Relaxed crystal structures

NiZrF6 (Fm-3m), relaxed in PBE:
{"group": "Fm-3m", "cell": {"a": 8.076}, "sites": [["Ni", "4a", 0, 0, 0], ["Zr", "4b", 0.5, 0.5, 0.5], ["F", "24e", 0.2495, 0, 0]]}

KNiCrF6 (F-43m), relaxed in PBE:
{"group": "F-43m", "cell": {"a": 7.928}, "sites": [["Ni", "4a", 0, 0, 0], ["Cr", "4b", 0.5, 0.5, 0.5], ["K", "4c", 0.25, 0.25, 0.25], ["F", "24f", 0.2554, 0, 0]]}

K2NiF6 (Fm-3m), relaxed in PBE:
{"group": "Fm-3m", "cell": {"a": 8.302}, "sites": [["Ni", "4a", 0, 0, 0], ["K", "8c", 0.25, 0.25, 0.25], ["F", "24e", 0.2175, 0, 0]]}

AgNiCrF6 (R3), relaxed in PBE:
{"group": "R3", "cell": {"a": 5.537, "c": 13.542}, "sites": [["Ni", "3a", 0, 0, 0], ["Cr", "3a", 0, 0, 0.499], ["Ag", "3a", 0, 0, 0.2495], ["F", "9b", 0.0078, 0.4463, 0.2479], ["F", "9b", -0.0079, -0.4508, -0.249]]}

KNiCrF6 (P4/nmm), relaxed in PBE:
{"group": "P4/nmm", "origin": 2, "cell": {"a": 5.608, "c": 7.977}, "sites": [["K", "2a", 0.75, 0.25, 0], ["Ni", "2c", 0.25, 0.25, 0.2634], ["Cr", "2c", 0.25, 0.25, 0.7421], ["F", "2c", 0.25, 0.25, 0.9942], ["F", "2c", 0.25, 0.25, 0.5071], ["F", "8j", 0.5052, 0.5052, 0.2426]]}

NiSiF6 (R-3), relaxed in PBE:
{"group": "R-3", "cell": {"a": 4.981, "c": 12.916}, "sites": [["Ni", "3a", 0, 0, 0], ["Si", "3b", 0, 0, 0.5], ["F", "18f", 0.0323, 0.4106, 0.243]]}
